Relaxed structures from a DFT study of GaEt3 adsorbed on hydroxylated hexagonal La2O3(0001), with 10.0 OH per nm²

They can include metastable forms and reference structures, such as a clean host or a free molecule. Learned potentials proposed many of the starting structures, and made any amorphous part.

A slab (C6GaH27La36O60), relaxed in r2SCAN+rVV10 with the first 45 atoms held:
130
Lattice="11.7859 0 0 -5.893 10.2069 0 0 0 33" pbc="T T F"
O 1.963 1.134 5
O 5.891 1.134 5
O 9.82 1.134 5
O -0.001 4.536 5
O 3.927 4.536 5
O 7.856 4.536 5
O -1.966 7.938 5
O 1.963 7.938 5
O 5.891 7.938 5
La -0.001 2.267 5.603
La 3.928 2.267 5.603
La 7.856 2.267 5.603
La -1.965 5.67 5.603
La 1.963 5.67 5.603
La 5.892 5.67 5.603
La -3.93 9.072 5.603
La -0.001 9.072 5.603
La 3.928 9.072 5.603
O 3.926 0 7.106
O 7.855 0 7.106
O 11.784 0 7.106
O 1.962 3.402 7.106
O 5.891 3.402 7.106
O 9.82 3.402 7.106
O -0.002 6.805 7.106
O 3.926 6.805 7.106
O 7.855 6.805 7.106
La 1.96 1.131 8.585
La 5.888 1.131 8.585
La 9.817 1.131 8.585
La -0.005 4.533 8.585
La 3.924 4.533 8.585
La 7.853 4.533 8.585
La -1.969 7.936 8.585
La 1.96 7.936 8.585
La 5.888 7.936 8.585
O -0.004 2.265 9.241
O 3.924 2.265 9.241
O 7.853 2.265 9.241
O -1.968 5.668 9.241
O 1.96 5.668 9.241
O 5.889 5.668 9.241
O -3.933 9.07 9.241
O -0.004 9.07 9.241
O 3.924 9.07 9.241
O 5.889 1.044 11.021
O 1.892 1.166 11.037
O 9.881 1.169 11.044
O 5.89 7.931 10.953
O 3.986 4.569 11.093
O 7.79 4.567 11.088
O -1.928 7.897 11.127
O 1.923 7.904 11.127
O -0.004 4.561 11.27
La 3.908 2.219 11.676
La 7.864 2.222 11.681
La -2.061 5.64 11.748
La 2.052 5.646 11.743
La 5.888 5.783 11.729
La -0.006 9.069 11.665
La -0.002 2.237 11.806
La -3.988 9.094 11.75
La 3.985 9.095 11.751
O 5.875 2.788 13.201
O 5.9 9.856 13.194
O 2.505 3.226 13.32
O 9.247 3.234 13.329
O -4.04 7.214 13.316
O 4.047 7.2 13.286
O 3.648 0.221 13.421
O 8.128 0.225 13.453
H 5.897 3.664 13.671
O 0.003 8.704 14.032
O -1.697 5.857 14.114
O 1.708 5.862 14.116
O 5.901 5.187 14.227
O -0.007 2.331 14.339
La 5.889 0.811 14.726
La 5.884 7.811 14.736
La 2.042 1.372 14.796
La 9.727 1.395 14.817
La 3.706 4.66 14.812
La 8.09 4.672 14.845
La -2.06 8.011 14.921
La 2.063 8.003 14.928
La 0.007 4.627 15.106
O 4.259 2.385 15.71
O 7.505 2.376 15.717
O -4.255 9.414 15.828
O 4.153 9.368 15.76
O 3.914 6.595 16.227
O -1.877 3.663 16.33
O 7.92 6.651 16.278
O 0.003 6.873 16.258
O 1.87 3.594 16.366
O -1.304 9.744 16.484
H 7.585 2.212 16.665
H 4.165 2.367 16.667
H -4.104 9.112 16.729
H 4.048 9.188 16.702
O 1.383 9.708 16.695
H 0.433 9.509 16.865
H 7.929 6.594 17.238
H 3.865 6.688 17.182
H -0.033 7.127 17.184
H -1.985 3.495 17.27
H 1.997 3.616 17.318
H -1.662 10.145 17.279
H 10.877 0.949 17.423
H 5.602 1.615 18.068
H 1.879 6.735 18.111
H 8.74 2.249 18.181
C 10.636 1.208 18.461
H 3.983 8.158 18.505
Ga 2.059 9.958 18.559
C 9.136 1.377 18.717
H -0.561 2.1 18.705
H 11.035 0.386 19.063
C 2.228 7.019 19.11
C 3.061 8.302 19.087
C 5.637 1.446 19.152
H -0.404 9.487 19.188
C 6.203 0.061 19.479
H 4.624 1.613 19.542
H 2.771 6.156 19.516
H 6.268 2.239 19.563
H 1.334 7.149 19.727
H 8.998 1.642 19.774
H 3.422 8.516 20.101
H 0.431 10.168 20.563

A slab (C6GaH27La36O60), relaxed in r2SCAN+rVV10 with the first 45 atoms held:
130
Lattice="11.7859 0 0 -5.893 10.2069 0 0 0 33" pbc="T T F"
O 1.963 1.134 5
O 5.891 1.134 5
O 9.82 1.134 5
O -0.001 4.536 5
O 3.927 4.536 5
O 7.856 4.536 5
O -1.966 7.938 5
O 1.963 7.938 5
O 5.891 7.938 5
La -0.001 2.267 5.603
La 3.928 2.267 5.603
La 7.856 2.267 5.603
La -1.965 5.67 5.603
La 1.963 5.67 5.603
La 5.892 5.67 5.603
La -3.93 9.072 5.603
La -0.001 9.072 5.603
La 3.928 9.072 5.603
O 3.926 0 7.106
O 7.855 0 7.106
O 11.784 0 7.106
O 1.962 3.402 7.106
O 5.891 3.402 7.106
O 9.82 3.402 7.106
O -0.002 6.805 7.106
O 3.926 6.805 7.106
O 7.855 6.805 7.106
La 1.96 1.131 8.585
La 5.888 1.131 8.585
La 9.817 1.131 8.585
La -0.005 4.533 8.585
La 3.924 4.533 8.585
La 7.853 4.533 8.585
La -1.969 7.936 8.585
La 1.96 7.936 8.585
La 5.888 7.936 8.585
O -0.004 2.265 9.241
O 3.924 2.265 9.241
O 7.853 2.265 9.241
O -1.968 5.668 9.241
O 1.96 5.668 9.241
O 5.889 5.668 9.241
O -3.933 9.07 9.241
O -0.004 9.07 9.241
O 3.924 9.07 9.241
O 5.87 1.06 11.013
O 1.883 1.152 11.041
O 9.893 1.181 11.04
O 5.889 7.932 10.956
O 3.967 4.569 11.111
O 7.78 4.563 11.082
O -1.889 7.87 11.1
O 1.945 7.925 11.135
O -0.009 4.552 11.26
La 3.887 2.223 11.679
La 7.853 2.213 11.7
La -2.07 5.635 11.748
La 2.034 5.654 11.745
La 5.886 5.778 11.727
La -3.933 9.043 11.712
La -0.002 9.091 11.676
La 3.996 9.115 11.743
La -0.006 2.253 11.798
O 5.811 2.786 13.217
O -5.648 9.849 13.23
O 2.386 3.186 13.314
O -3.995 7.077 13.276
O 4.064 7.299 13.295
O 3.655 0.105 13.351
O 8.149 0.265 13.402
O 9.196 3.259 13.354
H 5.873 3.659 13.682
O 0.046 8.713 14.028
O 1.74 5.845 14.106
O -1.59 5.854 14.122
O 5.838 5.201 14.226
O -0.126 2.308 14.434
La 1.85 1.115 14.576
La 5.927 7.782 14.737
La 5.821 0.815 14.8
La 3.68 4.592 14.836
La 8.071 4.754 14.796
La 2.133 8.039 14.88
La 9.534 1.445 14.96
La -1.948 7.985 14.968
La 0.026 4.58 15.087
O 3.861 2.241 15.682
O 7.285 2.595 15.724
O 4.437 9.485 15.722
O -4.054 9.312 15.855
O 3.949 6.697 16.161
O -3.824 6.629 16.328
O 0.197 6.855 16.304
O 1.738 10.03 16.315
O -1.937 3.684 16.358
H 3.886 2.225 16.647
H 4.071 9.309 16.596
O -1.131 9.691 16.559
H 7.353 2.449 16.674
H -4.067 8.936 16.74
O 1.989 4.455 16.778
H 0.597 2.104 17.035
H 1.756 5.379 16.974
H 3.983 6.591 17.117
H 1.14 9.902 17.062
H -1.852 10.075 17.066
H 5.171 4.203 17.192
H 0.042 7.258 17.164
H -2.063 3.736 17.309
H 7.927 6.494 17.279
H 2.801 1.194 18.027
H 0.339 0.736 18.115
C 0.718 1.764 18.072
H 5.414 1.887 18.185
C 4.837 4.005 18.221
Ga 2.83 3.795 18.469
H 2.059 6.877 18.49
C 2.159 1.905 18.564
H 0.04 2.39 18.658
C 5.615 2.799 18.759
H 6.703 2.95 18.755
H 5.132 4.901 18.782
C 2.426 6.552 19.472
H 3.511 6.701 19.472
H 2.216 1.589 19.612
H 5.337 2.573 19.792
H 0.968 4.984 19.782
C 2.059 5.096 19.767
H 2.013 7.256 20.202
H 2.396 4.833 20.776

A slab (C6GaH27La36O60), relaxed in r2SCAN+rVV10 with the first 45 atoms held:
130
Lattice="11.7859 0 0 -5.893 10.2069 0 0 0 33" pbc="T T F"
O 1.963 1.134 5
O 5.891 1.134 5
O 9.82 1.134 5
O -0.001 4.536 5
O 3.927 4.536 5
O 7.856 4.536 5
O -1.966 7.938 5
O 1.963 7.938 5
O 5.891 7.938 5
La -0.001 2.267 5.603
La 3.928 2.267 5.603
La 7.856 2.267 5.603
La -1.965 5.67 5.603
La 1.963 5.67 5.603
La 5.892 5.67 5.603
La -3.93 9.072 5.603
La -0.001 9.072 5.603
La 3.928 9.072 5.603
O 3.926 0 7.106
O 7.855 0 7.106
O 11.784 0 7.106
O 1.962 3.402 7.106
O 5.891 3.402 7.106
O 9.82 3.402 7.106
O -0.002 6.805 7.106
O 3.926 6.805 7.106
O 7.855 6.805 7.106
La 1.96 1.131 8.585
La 5.888 1.131 8.585
La 9.817 1.131 8.585
La -0.005 4.533 8.585
La 3.924 4.533 8.585
La 7.853 4.533 8.585
La -1.969 7.936 8.585
La 1.96 7.936 8.585
La 5.888 7.936 8.585
O -0.004 2.265 9.241
O 3.924 2.265 9.241
O 7.853 2.265 9.241
O -1.968 5.668 9.241
O 1.96 5.668 9.241
O 5.889 5.668 9.241
O -3.933 9.07 9.241
O -0.004 9.07 9.241
O 3.924 9.07 9.241
O 5.889 1.044 11.02
O 1.892 1.167 11.038
O 9.881 1.169 11.044
O 5.89 7.931 10.954
O 3.986 4.569 11.092
O 7.791 4.568 11.088
O -1.93 7.897 11.128
O 1.921 7.902 11.126
O -0.005 4.561 11.27
La 3.908 2.219 11.676
La 7.864 2.222 11.68
La -2.061 5.639 11.749
La 2.052 5.645 11.743
La 5.888 5.783 11.73
La -0.006 9.069 11.666
La -0.002 2.238 11.806
La -3.99 9.095 11.751
La 3.984 9.094 11.751
O 5.878 2.788 13.2
O 5.891 9.855 13.194
O 2.509 3.227 13.32
O 9.249 3.232 13.328
O -4.04 7.22 13.317
O 4.045 7.195 13.287
O 3.647 0.225 13.42
O 8.127 0.22 13.45
H 5.898 3.664 13.67
O -0.001 8.702 14.032
O -1.702 5.853 14.117
O 1.704 5.863 14.117
O 5.904 5.186 14.227
O -0.001 2.332 14.338
La 5.889 0.811 14.725
La 5.882 7.81 14.737
La 2.049 1.376 14.801
La 9.734 1.389 14.809
La 3.706 4.664 14.81
La 8.09 4.665 14.849
La -2.064 8.009 14.921
La 2.059 8.003 14.93
La 0.006 4.626 15.109
O 4.266 2.392 15.709
O 7.512 2.365 15.717
O -4.262 9.415 15.826
O 4.148 9.368 15.764
O 3.913 6.595 16.228
O -1.875 3.654 16.332
O 7.917 6.649 16.277
O -0.001 6.872 16.26
O 1.872 3.595 16.366
O -1.318 9.75 16.478
H 7.594 2.194 16.663
H 4.177 2.371 16.667
H -4.104 9.12 16.728
H 4.043 9.189 16.706
O 1.371 9.706 16.697
H 0.42 9.504 16.862
H 7.925 6.597 17.237
H 3.864 6.689 17.183
H -0.036 7.121 17.188
H -1.992 3.476 17.268
H 2.005 3.619 17.317
H -1.665 10.147 17.28
H 10.841 0.967 17.446
H 5.57 1.597 18.093
H 1.878 6.732 18.109
H 8.7 2.255 18.206
C 10.598 1.215 18.485
H 3.975 8.166 18.502
Ga 2.035 9.951 18.566
C 9.096 1.381 18.737
H -0.601 2.106 18.738
H 10.995 0.389 19.082
C 2.228 7.013 19.108
C 3.053 8.303 19.086
C 5.591 1.406 19.174
H -0.425 9.445 19.172
C 6.171 0.022 19.481
H 2.779 6.152 19.507
H 4.572 1.552 19.554
H 6.207 2.198 19.609
H 1.337 7.134 19.73
H 8.954 1.638 19.796
H 3.415 8.515 20.101
H 0.394 10.112 20.564

A slab (C6GaH27La36O60), relaxed in r2SCAN+rVV10 with the first 45 atoms held:
130
Lattice="11.7859 0 0 -5.893 10.2069 0 0 0 33" pbc="T T F"
O 1.963 1.134 5
O 5.891 1.134 5
O 9.82 1.134 5
O -0.001 4.536 5
O 3.927 4.536 5
O 7.856 4.536 5
O -1.966 7.938 5
O 1.963 7.938 5
O 5.891 7.938 5
La -0.001 2.267 5.603
La 3.928 2.267 5.603
La 7.856 2.267 5.603
La -1.965 5.67 5.603
La 1.963 5.67 5.603
La 5.892 5.67 5.603
La -3.93 9.072 5.603
La -0.001 9.072 5.603
La 3.928 9.072 5.603
O 3.926 0 7.106
O 7.855 0 7.106
O 11.784 0 7.106
O 1.962 3.402 7.106
O 5.891 3.402 7.106
O 9.82 3.402 7.106
O -0.002 6.805 7.106
O 3.926 6.805 7.106
O 7.855 6.805 7.106
La 1.96 1.131 8.585
La 5.888 1.131 8.585
La 9.817 1.131 8.585
La -0.005 4.533 8.585
La 3.924 4.533 8.585
La 7.853 4.533 8.585
La -1.969 7.936 8.585
La 1.96 7.936 8.585
La 5.888 7.936 8.585
O -0.004 2.265 9.241
O 3.924 2.265 9.241
O 7.853 2.265 9.241
O -1.968 5.668 9.241
O 1.96 5.668 9.241
O 5.889 5.668 9.241
O -3.933 9.07 9.241
O -0.004 9.07 9.241
O 3.924 9.07 9.241
O 5.899 1.041 11.016
O 1.893 1.181 11.036
O 9.879 1.17 11.037
O 5.895 7.935 10.96
O 4 4.574 11.083
O 7.804 4.57 11.098
O -1.948 7.901 11.138
O 1.899 7.879 11.126
O -0.009 4.56 11.27
La 3.923 2.22 11.684
La 7.869 2.219 11.674
La 2.055 5.63 11.744
La 5.893 5.785 11.728
La -4.002 9.12 11.747
La -0.012 9.068 11.67
La 3.958 9.087 11.734
La 0.001 2.237 11.808
La -2.053 5.638 11.762
O 5.924 2.77 13.21
O 5.735 9.901 13.198
O 9.282 3.195 13.325
O 2.592 3.256 13.337
O 4.019 7.152 13.289
O -4.035 7.329 13.339
O 8.14 0.108 13.42
O 3.646 0.256 13.401
H 5.917 3.652 13.664
O -0.054 8.662 14.035
O 1.654 5.874 14.121
O 5.96 5.192 14.205
O -1.755 5.808 14.161
O 0.105 2.369 14.345
La 5.881 0.786 14.748
La 9.868 1.302 14.702
La 3.732 4.725 14.793
La 5.864 7.811 14.756
La 2.18 1.427 14.894
La 8.098 4.556 14.903
La -2.145 8 14.889
La 2.061 8.018 14.861
La 0.001 4.626 15.15
O 7.64 2.198 15.702
O 4.437 2.558 15.729
O 4.06 9.367 15.817
O -4.471 9.486 15.79
O 3.919 6.618 16.242
O 7.877 6.637 16.236
O -0.08 6.973 16.336
O -1.793 10.031 16.3
O -1.828 3.583 16.38
O 1.925 3.641 16.374
H 7.741 2.046 16.648
H -4.024 9.364 16.634
H 4.318 2.379 16.667
H 0.376 8.928 16.716
O 1.077 9.607 16.66
H 3.984 9.195 16.761
H 7.857 6.683 17.196
H 3.894 6.768 17.191
H -1.476 10.095 17.206
H 9.749 3.347 17.288
H 2.143 3.685 17.309
H -0.07 6.884 17.296
H 9.324 1.264 17.751
H 2.197 7.325 18.188
H 7.342 2.81 18.431
H -1.284 8.464 18.522
H 4.51 8.47 18.558
Ga 1.592 9.804 18.582
C 8.764 1.143 18.689
H 5.187 0.748 18.929
C 2.401 8.015 19.018
C 8.121 2.466 19.122
H 8.838 3.29 19.235
H 9.529 0.868 19.423
C 3.896 8.027 19.353
C -0.189 10.131 19.443
C -1.086 8.892 19.513
H 4.307 7.029 19.552
H 1.856 7.594 19.871
H -2.062 9.088 19.971
H 7.625 2.352 20.088
H -0.612 8.1 20.099
H 4.093 8.63 20.243
H 5.874 0.299 20.459
